Relaxed structures from a DFT study of a free-standing (11-20) film of 14 cation layers cut from wurtzite (P63mc) ZnO; bare

They can include metastable forms, forms that only their symmetry keeps from distorting, and reference structures, such as a clean host or a free molecule. Many lattices were held, and may come from another functional. Learned potentials proposed many of the starting structures, and made any amorphous part.

A film (28 O and 28 Zn atoms), relaxed in r2SCAN+rVV10:
56
Lattice="5.2 0 0 0 5.5957 0 0 0 35" pbc="T T F"
O 1.947 1.831 6.997
O 4.547 3.779 6.998
Zn 0.119 2.088 7.241
Zn 2.719 3.522 7.24
Zn 2.58 0.904 8.575
O 4.552 0.963 8.627
O 1.951 4.647 8.627
Zn 5.18 4.706 8.576
O 1.96 1.856 10.225
O 4.56 3.753 10.226
Zn 5.185 1.886 10.261
Zn 2.584 3.723 10.261
Zn 2.579 0.937 11.846
Zn 5.179 4.674 11.845
O 4.554 0.943 11.859
O 1.954 4.668 11.858
O 1.955 1.871 13.463
Zn 5.18 1.877 13.471
Zn 2.58 3.735 13.471
O 4.554 3.741 13.464
Zn 2.58 0.939 15.077
O 4.555 0.942 15.083
O 1.955 4.67 15.082
Zn 5.179 4.674 15.078
O 1.961 1.871 16.694
Zn 5.186 1.876 16.695
Zn 2.585 3.736 16.694
O 4.561 3.74 16.694
Zn 2.597 0.936 18.304
O 4.572 0.94 18.31
O 1.972 4.668 18.311
Zn 5.197 4.672 18.305
Zn 0.011 1.871 19.922
O 1.985 1.868 19.922
Zn 2.611 3.732 19.921
O 4.585 3.735 19.92
Zn 2.622 0.929 21.528
O 4.595 0.935 21.536
Zn 0.022 4.667 21.53
O 1.995 4.662 21.539
O 1.994 1.861 23.142
O 4.595 3.73 23.141
Zn 0.02 1.866 23.155
Zn 2.62 3.725 23.154
Zn 2.62 0.915 24.739
Zn 0.021 4.673 24.74
O 4.595 0.944 24.772
O 1.996 4.644 24.774
O 1.978 1.836 26.372
Zn 0.005 1.894 26.425
Zn 2.605 3.689 26.425
O 4.578 3.747 26.371
Zn 2.738 0.71 27.76
Zn 0.139 4.871 27.76
O 4.567 0.967 28.002
O 1.968 4.614 28.003
